Relaxed structures from a DFT study of a regular O atom near the interface of amorphous HfO2 on amorphous InGaZnO4

They can include metastable forms and reference structures, such as a clean host or a free molecule. Learned potentials proposed many of the starting structures, and made any amorphous part.

A reaction's end (Ga20HHf40In20O160Zn20, charge +1), relaxed in r2SCAN:
261
Lattice="11 0 0 0 11 0 0 0 26.3517" pbc="T T T"
O 7.915 1.09 0.073
O 6.015 8.454 0.113
In 1.698 9.326 0.21
O 4.33 5.717 0.454
O 5.035 0.196 0.561
O 3.38 8.247 0.671
Ga 0.897 4.302 0.776
In 9.61 2.135 0.928
O 10.373 5.662 0.899
Zn 5.158 2.1 1.103
O 0.141 8.062 1.112
O 7.654 9.806 1.489
Zn 6.935 7.491 1.573
In 1.973 1.069 1.748
O 7.139 5.427 1.689
In 4.817 9.515 1.76
In 9.692 9.597 1.869
O 0.766 10.367 1.897
Zn 7.247 0.624 2.013
O 0.658 2.761 1.989
O 1.717 5.35 2.079
Ga 8.956 5.555 2.193
In 3.544 6.506 2.227
O 8.73 7.49 2.323
Ga 0.569 6.789 2.397
O 3.595 2.219 2.483
O 6.551 2.384 2.469
O 9.182 3.708 2.624
O 9.249 0.866 2.686
O 5.31 7.681 2.767
O 3.195 10.438 2.816
H 4.043 3.892 2.99
Zn 6.354 4.23 3.031
O 1.933 7.793 3.099
O 5.913 10.724 3.369
O 4.45 4.661 3.458
Ga 1.625 9.566 3.498
O 10.402 5.997 3.643
Zn 4.369 0.775 3.703
In 0.068 3.967 3.73
Zn 8.203 2.434 3.884
O 10.371 9.335 3.924
Zn 2.467 2.513 4.116
O 1.299 0.879 4.214
O 7.611 5.995 4.514
In 9.135 7.613 4.516
In 10.245 0.424 4.59
O 3.674 6.803 4.82
In 5.805 7.269 4.76
Ga 6.91 10.388 4.845
O 1.8 4.059 4.918
O 6.776 3.312 5.016
O 7.346 8.664 5.039
O 10.161 2.707 5.147
O 8.203 0.698 5.246
O 2.085 9.45 5.345
O 3.751 1.651 5.391
In 3.605 4.88 5.592
Ga 7.242 4.848 5.91
Zn 5.465 2.166 6.031
Ga 2.979 7.995 6.017
In 1.996 0.476 6.205
O 5.952 0.096 6.273
O 5.597 5.632 6.289
O 9.89 7.493 6.481
O 10.954 10.692 6.496
O 4.75 8.438 6.62
Zn 0.352 8.748 6.816
Ga 10.653 3.066 6.9
Ga 7.758 0.985 7.098
O 1.82 7.39 7.286
O 8.306 4.9 7.403
Ga 4.903 10.1 7.428
O 0.046 4.756 7.492
O 0.994 1.901 7.595
O 3.277 4.485 7.594
Ga 9.738 6.09 7.614
O 6.47 2.244 7.681
O 9.211 2.169 7.743
Zn 5.524 6.96 7.737
O 3.158 10.629 7.727
Zn 1.726 5.598 8.111
O 8.467 10.583 8.055
In 10.397 0.39 8.453
O 7.176 7.263 8.67
O 0.598 9.506 8.826
In 7.803 3.451 8.927
O 5.767 10.389 8.987
Zn 2.009 2.275 9.163
Ga 4.2 4.51 9.282
O 4.498 6.421 9.26
O 10.245 6.687 9.34
In 7.559 9.18 9.255
Ga 2.377 9.954 9.301
Zn 5.494 1.355 9.422
O 3.93 2.646 9.532
O 6.093 4.459 10.004
O 3.659 8.873 10.014
O 2.379 5.387 10.105
Ga 10.882 8.34 10.098
O 2.131 0.454 10.27
O 7.166 1.935 10.261
O 10.084 0.929 10.411
O 9.012 3.962 10.584
In 6.324 6.581 10.555
Ga 3.149 7.114 10.563
O 9.26 9.049 10.606
Ga 9.627 5.684 10.786
O 1.344 2.741 10.943
O 1.397 7.913 11.069
O 6.484 8.758 11.081
Ga 4.915 9.804 11.137
O 5.044 0.631 11.274
In 8.3 0.628 11.36
Zn 0.642 0.614 11.567
In 3.388 1.819 11.563
Ga 1.7 4.393 11.645
O 8.176 6.431 11.613
Zn 6.749 3.32 11.694
O 10.996 5.2 11.904
O 4.541 6.726 11.877
O 3.508 3.907 12.103
In 9.847 3.213 12.444
O 0.268 9.939 12.549
In 8.573 8.438 12.56
O 4.228 9.39 12.809
O 7.919 2.152 12.873
Ga 4.462 5.208 12.888
Ga 1.054 8.322 12.968
O 8.035 10.486 13.022
O 6.185 4.511 13.136
O 10.78 1.551 13.195
O 2.644 0.998 13.316
O 10.387 7.472 13.347
O 2.01 6.686 13.436
Zn 5.52 8.238 13.52
O 1.196 3.91 13.579
Zn 7.755 5.768 13.702
O 7.216 7.6 13.846
O 9.389 4.588 13.975
Zn 10.291 10.708 13.96
Hf 0.221 5.712 14.12
Zn 3.276 10.315 14.167
Hf 1.441 2.116 14.463
Hf 7.419 0.956 14.62
O 4.253 5.508 14.711
O 1.844 8.851 14.733
O 5.654 2.25 15.067
Hf 2.982 7.128 15.265
O 4.706 8.204 15.341
Hf 5.664 4.227 15.401
O 8.974 10.874 15.375
O 0.677 0.31 15.507
O 8.435 2.35 15.702
O 7.342 5.185 15.659
O 6.093 10.825 15.727
O 2.887 2.614 15.84
O 1.642 5.649 15.82
O 0.1 2.793 15.919
O 10.191 6.008 15.899
O 3.351 10.728 16.066
Hf 9.181 4.262 16.188
Hf 4.526 1.259 16.527
Hf 10.005 1.156 16.56
Hf 1.302 9.73 16.716
Hf 5.838 9.04 16.784
O 7.506 8.032 16.924
O 2.392 7.849 17.133
O 10.796 8.256 17.121
O 5.382 4.285 17.337
Hf 0.588 6.407 17.433
Hf 1.761 3.351 17.472
O 10.876 4.334 17.647
O 10.479 10.601 17.809
O 5.082 7.41 17.925
O 5.857 1.478 18.04
O 8.297 4.614 17.956
Hf 6.734 6.107 18.148
Hf 9.032 8.748 18.127
O 9.322 1.978 18.281
O 3.469 2.279 18.261
O 2.242 10.259 18.355
O 2.103 5.142 18.547
O 5.091 9.931 18.524
O 7.946 10.394 18.542
O 1.024 1.978 18.651
Hf 3.54 8.499 19.012
Hf 5.212 3.219 19.154
O 8.109 7.184 19.198
Hf 9.809 3.777 19.292
O 10.579 6.134 19.31
Hf 9.663 0.415 19.625
Hf 6.302 0.253 19.738
Hf 2.555 0.845 19.676
O 5.83 5.295 19.703
O 1.662 7.772 19.687
O 9.971 8.943 19.964
O 6.832 2.515 20.183
O 4.555 1.276 20.373
Hf 1.372 5.764 20.361
O 8.626 4.779 20.541
O 0.506 0.173 20.604
O 2.99 9.931 20.618
O 9.686 2.196 20.735
O 0.41 4.034 20.716
O 4.258 7.601 20.664
O 4.152 3.832 20.79
O 8.101 0.164 20.907
Hf 9.245 6.691 20.902
Hf 0.792 9.126 21.02
O 2.265 1.994 21.382
O 5.976 9.921 21.443
Hf 4.658 5.721 21.583
Hf 7.525 3.553 21.747
O 0.147 7.024 21.744
Hf 0.367 2.24 21.847
O 7.888 7.818 21.859
O 2.536 5.928 21.978
Hf 4.118 2.338 22.317
O 6.489 5.208 22.295
Hf 4.169 9.232 22.256
Hf 7.885 9.768 22.368
O 2.07 8.689 22.596
O 10.057 9.551 22.556
O 4.049 0.235 22.848
O 6.159 2.428 22.914
O 8.923 5.633 22.868
O 5.058 7.395 23.106
O 8.742 2.868 23.228
O 4.137 4.285 23.218
O 0.598 0.822 23.429
Hf 1.514 6.961 23.429
O 0.401 3.406 23.51
Hf 7.218 6.726 23.568
O 8.496 0.124 24.003
O 7.232 8.773 24.105
O 3.237 2.127 24.294
Hf 9.675 4.424 24.325
Hf 10.399 10.421 24.336
O 3.933 9.285 24.532
Hf 7.347 1.983 24.566
O 0.07 6.031 24.579
O 6.114 0.32 24.653
O 2.92 6.329 24.706
Hf 4.121 0.262 24.877
O 5.86 5.858 24.911
O 0.607 8.638 24.862
Hf 1.17 2.096 24.964
Hf 3.963 4.347 25.185
O 8.457 6.413 25.266
Hf 4.534 7.42 25.316
O 8.177 3.655 25.534
O 5.503 3.099 25.823
Hf 10.135 7.288 25.834
Hf 7.316 10.017 25.764
O 10.796 0.821 25.905
O 10.725 3.388 25.936
O 9.309 9.276 25.86
O 2.348 0.379 26.084
O 2.259 3.631 26.061
Zn 6.764 4.781 26.26

A reaction's end (Ga20HHf40In20O160Zn20, charge +1), relaxed in r2SCAN:
261
Lattice="11 0 0 0 11 0 0 0 26.3517" pbc="T T T"
O 7.869 0.993 0.056
O 6.059 8.4 0.122
In 1.745 9.337 0.195
O 4.379 5.706 0.418
O 5.2 0.092 0.465
Ga 0.92 4.322 0.735
O 3.438 8.268 0.661
In 9.53 2.144 0.82
Zn 5.263 2.028 0.992
O 10.468 5.653 1.054
O 0.18 8.03 1.092
O 7.086 5.428 1.645
Zn 7.012 7.556 1.641
O 7.686 9.718 1.564
In 4.833 9.571 1.806
In 9.749 9.62 1.842
O 0.78 10.316 1.846
In 1.921 1.058 1.894
Zn 7.284 0.583 2.045
O 0.745 2.822 1.974
O 1.886 5.357 1.989
Ga 8.866 5.471 2.101
O 3.69 2.179 2.205
In 3.666 6.606 2.192
O 6.701 2.461 2.299
Ga 0.66 6.772 2.369
O 8.837 7.33 2.409
O 9.26 0.947 2.634
O 9.258 3.804 2.774
O 5.367 7.77 2.8
O 3.226 10.469 2.836
Zn 2.995 3.796 2.923
Zn 6.173 4.186 2.938
O 1.977 7.84 3.078
O 5.867 10.898 3.365
O 4.522 4.917 3.494
Ga 1.656 9.629 3.563
Zn 4.244 0.954 3.727
Zn 8.148 2.454 3.843
In 0.136 3.751 3.793
O 10.261 9.331 3.913
O 10.818 6.062 3.978
O 1.226 0.638 4.093
In 10.193 0.387 4.61
O 1.996 4.036 4.588
O 7.654 6.02 4.57
In 9.053 7.671 4.558
H 0.457 6.237 4.689
In 5.753 7.19 4.779
Ga 6.819 10.416 4.836
O 6.753 3.291 5.003
O 3.635 6.823 4.963
O 7.237 8.683 5.003
O 8.162 0.697 5.224
O 10.203 2.612 5.22
O 3.727 1.766 5.388
O 2.069 9.444 5.418
In 3.648 4.814 5.595
Ga 7.251 4.815 5.9
In 2.017 0.634 6.096
Zn 5.416 2.177 6.079
Ga 2.991 8.029 6.144
O 5.943 0.113 6.314
O 5.621 5.6 6.339
O 9.918 7.524 6.471
O 10.965 10.747 6.504
O 4.753 8.467 6.719
Zn 0.376 8.817 6.809
Ga 10.626 3.069 6.965
Ga 7.734 0.989 7.089
O 0.065 4.798 7.389
O 8.328 4.892 7.396
O 1.789 7.429 7.379
Ga 4.872 10.146 7.47
O 0.995 1.937 7.613
O 3.254 4.496 7.604
Ga 9.734 6.114 7.602
O 6.466 2.265 7.694
Zn 5.554 6.966 7.749
O 3.128 10.712 7.7
O 9.187 2.175 7.775
O 8.455 10.591 8.048
Zn 1.722 5.621 8.131
In 10.392 0.4 8.452
O 7.207 7.268 8.685
O 0.586 9.539 8.841
In 7.789 3.473 8.937
O 5.75 10.421 9.032
Zn 2.018 2.283 9.173
Ga 4.191 4.531 9.283
O 4.504 6.438 9.269
O 10.26 6.68 9.332
In 7.554 9.197 9.261
Ga 2.37 10 9.264
Zn 5.492 1.39 9.447
O 3.932 2.67 9.552
O 6.091 4.475 10.02
O 3.639 8.903 9.992
O 2.386 5.401 10.117
Ga 10.89 8.345 10.089
O 2.141 0.472 10.286
O 7.167 1.957 10.278
O 10.085 0.932 10.415
O 9.028 3.97 10.58
In 6.329 6.593 10.564
Ga 3.149 7.142 10.555
O 9.262 9.04 10.605
Ga 9.629 5.696 10.785
O 1.338 2.759 10.952
O 1.391 7.909 11.076
O 6.475 8.77 11.083
Ga 4.908 9.835 11.11
O 5.051 0.661 11.308
In 8.302 0.646 11.367
Zn 0.641 0.609 11.569
In 3.383 1.834 11.579
O 8.18 6.436 11.621
Zn 6.746 3.329 11.71
Ga 1.699 4.411 11.652
O 10.994 5.217 11.913
O 4.54 6.742 11.885
O 3.497 3.917 12.132
In 9.858 3.226 12.445
In 8.577 8.443 12.559
O 0.265 9.941 12.558
O 4.212 9.4 12.78
O 7.922 2.164 12.886
Ga 4.461 5.222 12.892
Ga 1.051 8.322 12.968
O 8.056 10.495 13.027
O 6.187 4.526 13.148
O 10.768 1.55 13.196
O 2.632 1 13.323
O 2.007 6.683 13.441
O 10.383 7.479 13.365
Zn 5.507 8.241 13.48
O 1.173 3.91 13.588
Zn 7.761 5.785 13.719
O 7.207 7.614 13.842
O 9.382 4.593 13.988
Zn 10.27 10.709 13.957
Hf 0.216 5.718 14.13
Zn 3.274 10.312 14.153
Hf 1.424 2.114 14.462
Hf 7.418 0.963 14.623
O 4.253 5.505 14.719
O 1.844 8.848 14.735
O 5.652 2.251 15.057
Hf 2.985 7.125 15.262
O 4.706 8.205 15.315
Hf 5.671 4.229 15.395
O 8.966 10.874 15.389
O 0.665 0.308 15.516
O 8.426 2.35 15.72
O 7.342 5.2 15.688
O 6.086 10.824 15.716
O 2.875 2.608 15.838
O 1.641 5.649 15.824
O 0.086 2.788 15.926
O 10.192 6.009 15.914
O 3.347 10.722 16.056
Hf 9.189 4.258 16.198
Hf 4.52 1.256 16.51
Hf 9.999 1.15 16.572
Hf 1.308 9.728 16.707
Hf 5.838 9.032 16.761
O 7.519 8.049 16.916
O 2.403 7.845 17.131
O 10.806 8.255 17.127
O 5.376 4.269 17.329
Hf 0.599 6.405 17.44
Hf 1.763 3.343 17.471
O 10.886 4.332 17.649
O 10.475 10.598 17.829
O 5.091 7.396 17.902
O 5.849 1.459 18.025
O 8.31 4.608 17.973
Hf 6.75 6.1 18.131
Hf 9.041 8.75 18.127
O 9.335 1.989 18.3
O 3.468 2.267 18.255
O 2.25 10.25 18.347
O 2.119 5.131 18.546
O 5.103 9.911 18.515
O 7.963 10.401 18.558
O 1.026 1.968 18.654
Hf 3.55 8.486 18.995
Hf 5.213 3.206 19.133
O 8.121 7.173 19.181
Hf 9.827 3.796 19.306
O 10.595 6.105 19.32
Hf 9.659 0.434 19.633
Hf 6.305 0.242 19.729
Hf 2.555 0.833 19.665
O 5.85 5.28 19.692
O 1.671 7.755 19.678
O 9.983 8.875 19.977
O 6.84 2.488 20.145
O 4.555 1.26 20.363
Hf 1.397 5.749 20.363
O 0.497 0.161 20.607
O 8.652 4.79 20.574
O 2.987 9.911 20.609
O 0.44 4.017 20.722
O 4.271 7.587 20.65
O 9.673 2.212 20.77
O 4.166 3.822 20.776
O 8.105 0.162 20.917
Hf 9.269 6.721 20.898
Hf 0.807 9.108 21.018
O 2.271 1.981 21.373
O 5.978 9.916 21.437
Hf 4.693 5.709 21.569
Hf 7.529 3.521 21.709
O 0.178 7.011 21.75
O 7.878 7.822 21.844
Hf 0.381 2.231 21.853
O 2.566 5.918 21.977
Hf 4.179 9.209 22.238
Hf 4.123 2.32 22.296
O 6.532 5.192 22.282
Hf 7.879 9.771 22.376
O 2.085 8.673 22.597
O 10.058 9.537 22.558
O 4.025 0.21 22.831
O 6.162 2.389 22.866
O 8.99 5.698 22.897
O 5.098 7.383 23.09
O 4.166 4.274 23.195
O 8.689 2.929 23.267
O 0.621 0.809 23.44
Hf 1.542 6.943 23.429
O 0.391 3.388 23.518
Hf 7.263 6.711 23.556
O 8.515 0.135 23.983
O 7.28 8.741 24.123
O 3.255 2.114 24.277
Hf 9.691 4.426 24.345
Hf 10.397 10.422 24.329
O 6.125 0.269 24.549
O 3.951 9.258 24.517
Hf 7.309 1.96 24.554
O 0.125 6.01 24.64
O 2.968 6.32 24.687
Hf 4.127 0.235 24.848
O 5.909 5.829 24.873
O 0.613 8.638 24.86
Hf 1.205 2.075 24.983
Hf 4.001 4.341 25.154
O 8.519 6.298 25.323
Hf 4.589 7.405 25.304
O 5.576 3.048 25.706
O 8.269 3.544 25.665
Hf 10.166 7.304 25.836
Hf 7.27 9.994 25.781
O 10.785 0.831 25.9
O 10.759 3.399 25.941
O 9.303 9.26 25.877
O 2.285 3.658 26.017
O 2.386 0.393 26.109
Zn 6.814 4.76 26.212

A reaction's end (Ga20HHf40In20O160Zn20, charge +1), relaxed in r2SCAN:
261
Lattice="11 0 0 0 11 0 0 0 26.3517" pbc="T T T"
O 7.807 1.021 0.045
O 6.033 8.399 0.125
In 1.716 9.338 0.202
O 5.162 0.082 0.456
O 4.384 5.717 0.463
Ga 0.888 4.395 0.697
O 3.418 8.288 0.697
In 9.416 2.189 0.811
O 10.396 5.653 0.933
Zn 5.228 2.02 0.961
O 0.192 8.024 1.099
O 7.623 9.769 1.546
Zn 6.989 7.556 1.625
O 7.171 5.459 1.699
In 4.818 9.59 1.834
In 9.702 9.612 1.846
In 1.903 1.048 1.915
O 1.866 5.452 1.939
O 0.763 10.32 1.861
Zn 7.241 0.591 2.04
O 0.973 2.978 2.101
O 3.679 2.158 2.191
In 3.643 6.648 2.218
O 6.632 2.442 2.304
Ga 8.974 5.548 2.259
O 8.804 7.481 2.331
Ga 0.61 6.799 2.419
O 9.254 0.902 2.63
O 9.198 3.669 2.603
Zn 2.898 3.828 2.724
Zn 6.163 4.221 2.849
O 5.358 7.776 2.822
O 3.206 10.469 2.887
O 1.942 7.814 3.177
O 5.839 10.91 3.392
O 4.456 4.785 3.458
Ga 1.605 9.621 3.587
Zn 4.235 1.003 3.733
O 10.48 5.927 3.651
Zn 8.081 2.426 3.789
In 10.992 3.82 3.761
O 10.35 9.335 3.919
O 1.236 0.675 4.117
O 7.706 6.02 4.516
In 9.15 7.645 4.53
In 10.197 0.405 4.605
O 1.881 4.438 4.637
H 1.746 5.398 4.555
In 5.817 7.233 4.794
Ga 6.835 10.417 4.83
O 6.772 3.304 5.002
O 3.695 6.731 4.953
O 7.319 8.699 4.99
O 8.166 0.715 5.223
O 10.254 2.638 5.233
O 3.699 1.97 5.356
O 2.091 9.437 5.437
In 3.877 4.678 5.566
Ga 7.34 4.823 5.866
In 2.029 0.635 6.103
Zn 5.444 2.158 6.071
Ga 3.009 7.971 6.082
O 5.906 0.128 6.271
O 5.726 5.624 6.323
O 9.952 7.528 6.472
O 10.979 10.754 6.497
O 4.779 8.453 6.664
Zn 0.423 8.809 6.785
Ga 10.655 3.074 6.986
Ga 7.768 1 7.089
O 0.122 4.785 7.427
O 8.399 4.88 7.374
O 1.848 7.42 7.375
Ga 4.886 10.126 7.444
O 1.028 1.937 7.611
O 3.35 4.473 7.554
Ga 9.804 6.111 7.592
O 6.491 2.255 7.687
Zn 5.57 6.971 7.744
O 3.159 10.738 7.692
O 9.216 2.17 7.778
O 8.47 10.585 8.03
Zn 1.808 5.598 8.066
In 10.409 0.381 8.448
O 7.218 7.264 8.684
O 0.615 9.528 8.825
In 7.81 3.476 8.93
O 5.774 10.407 8.995
Zn 2.042 2.26 9.181
O 4.521 6.427 9.249
Ga 2.395 9.995 9.249
Ga 4.227 4.513 9.272
O 10.271 6.684 9.331
In 7.574 9.192 9.253
Zn 5.512 1.367 9.439
O 3.955 2.656 9.553
O 6.116 4.471 10.004
O 3.662 8.893 9.976
O 2.415 5.372 10.085
Ga 10.912 8.338 10.079
O 2.163 0.455 10.285
O 7.183 1.952 10.27
O 10.103 0.919 10.408
Ga 3.161 7.126 10.528
O 9.047 3.964 10.574
In 6.342 6.592 10.559
O 9.284 9.041 10.595
Ga 9.648 5.691 10.778
O 1.355 2.739 10.954
O 1.413 7.896 11.067
O 6.492 8.769 11.076
Ga 4.916 9.814 11.118
O 5.066 0.64 11.295
In 8.32 0.642 11.364
Zn 0.659 0.599 11.566
In 3.406 1.823 11.584
Ga 1.715 4.399 11.632
O 8.195 6.429 11.612
Zn 6.762 3.323 11.705
O 0.018 5.211 11.901
O 4.547 6.733 11.862
O 3.506 3.91 12.13
In 9.875 3.221 12.443
In 8.593 8.436 12.549
O 0.285 9.934 12.559
O 4.223 9.387 12.789
O 7.934 2.158 12.883
Ga 4.467 5.222 12.884
Ga 1.066 8.312 12.963
O 8.079 10.489 13.025
O 6.191 4.521 13.134
O 10.78 1.54 13.191
O 2.65 0.994 13.327
O 2.02 6.679 13.446
O 10.398 7.469 13.352
Zn 5.524 8.244 13.502
O 1.18 3.9 13.584
Zn 7.767 5.775 13.704
O 7.221 7.607 13.831
O 9.393 4.59 13.977
Zn 10.277 10.703 13.954
Hf 0.229 5.709 14.125
Zn 3.279 10.302 14.161
Hf 1.432 2.107 14.462
Hf 7.427 0.96 14.625
O 4.262 5.509 14.711
O 1.848 8.842 14.74
O 5.658 2.25 15.057
Hf 2.989 7.121 15.27
O 4.709 8.205 15.326
Hf 5.672 4.226 15.393
O 8.975 10.876 15.391
O 0.67 0.304 15.52
O 8.434 2.35 15.719
O 7.346 5.191 15.666
O 6.094 10.824 15.719
O 2.881 2.61 15.837
O 1.647 5.641 15.831
O 0.096 2.787 15.924
O 10.198 6.008 15.905
O 3.356 10.718 16.063
Hf 9.185 4.263 16.193
Hf 4.519 1.259 16.511
Hf 10.005 1.154 16.578
Hf 1.299 9.721 16.711
Hf 5.831 9.04 16.777
O 7.508 8.05 16.922
O 2.394 7.842 17.138
O 10.796 8.252 17.133
O 5.377 4.27 17.328
Hf 0.592 6.402 17.443
Hf 1.756 3.346 17.468
O 10.875 4.331 17.649
O 10.461 10.596 17.835
O 5.079 7.398 17.912
O 5.834 1.459 18.032
O 8.301 4.617 17.963
Hf 6.733 6.101 18.145
Hf 9.03 8.752 18.133
O 9.323 1.989 18.301
O 3.455 2.272 18.257
O 2.237 10.251 18.349
O 5.088 9.911 18.53
O 1.014 1.966 18.642
O 2.102 5.132 18.556
O 7.945 10.399 18.566
Hf 3.532 8.487 19.004
Hf 5.195 3.208 19.141
O 8.104 7.177 19.191
Hf 9.813 3.797 19.307
O 10.579 6.105 19.323
Hf 9.639 0.435 19.638
Hf 6.286 0.243 19.742
Hf 2.535 0.836 19.668
O 5.828 5.279 19.698
O 1.652 7.757 19.686
O 9.964 8.877 19.985
O 6.822 2.494 20.149
O 4.533 1.265 20.369
Hf 1.377 5.751 20.374
O 0.476 0.164 20.613
O 8.627 4.792 20.561
O 2.967 9.912 20.613
O 0.418 4.019 20.734
O 4.25 7.586 20.659
O 9.656 2.215 20.773
O 4.137 3.825 20.781
O 8.085 0.166 20.925
Hf 9.251 6.717 20.903
Hf 0.784 9.111 21.029
O 2.242 1.983 21.376
O 5.957 9.916 21.445
Hf 4.662 5.708 21.579
Hf 7.513 3.53 21.713
O 0.155 7.014 21.758
Hf 0.355 2.229 21.87
O 7.869 7.821 21.855
O 2.539 5.922 21.993
Hf 4.156 9.21 22.244
Hf 4.092 2.324 22.304
O 6.502 5.195 22.284
Hf 7.865 9.775 22.387
O 2.061 8.677 22.605
O 10.037 9.546 22.571
O 3.994 0.209 22.831
O 6.129 2.4 22.853
O 8.956 5.668 22.893
O 5.07 7.382 23.101
O 4.139 4.279 23.207
O 8.659 2.919 23.27
Hf 1.518 6.951 23.447
O 0.59 0.813 23.462
O 0.36 3.386 23.539
Hf 7.229 6.716 23.552
O 8.48 0.124 24.002
O 7.239 8.746 24.123
O 3.225 2.11 24.283
Hf 9.674 4.422 24.344
Hf 10.363 10.424 24.356
O 6.085 0.28 24.541
O 3.916 9.256 24.529
Hf 7.252 1.983 24.553
O 0.085 6.016 24.627
O 2.94 6.332 24.718
Hf 4.092 0.236 24.85
O 5.87 5.822 24.885
O 0.581 8.637 24.874
Hf 1.18 2.067 25.012
Hf 4.01 4.353 25.168
O 8.462 6.321 25.3
Hf 4.563 7.416 25.322
O 5.562 3.043 25.691
O 8.245 3.563 25.655
Hf 7.234 10.008 25.779
O 10.744 0.832 25.927
Hf 10.129 7.291 25.86
O 9.271 9.262 25.902
O 10.752 3.365 25.984
O 2.268 3.69 26.016
O 2.352 0.403 26.118
Zn 6.9 4.878 26.23
